Relaxed crystal structures

LiI (F-43m), relaxed in r2SCAN:
{"group": "F-43m", "cell": {"a": 6.41}, "sites": [["Li", "4a", 0, 0, 0], ["I", "4c", 0.25, 0.25, 0.25]]}

LiBr (F-43m), relaxed in r2SCAN:
{"group": "F-43m", "cell": {"a": 5.847}, "sites": [["Li", "4a", 0, 0, 0], ["Br", "4c", 0.25, 0.25, 0.25]]}

AgBr (F-43m), relaxed in r2SCAN:
{"group": "F-43m", "cell": {"a": 6.248}, "sites": [["Ag", "4a", 0, 0, 0], ["Br", "4c", 0.25, 0.25, 0.25]]}

MgPo (F-43m), relaxed in r2SCAN:
{"group": "F-43m", "cell": {"a": 6.657}, "sites": [["Mg", "4a", 0, 0, 0], ["Po", "4c", 0.25, 0.25, 0.25]]}
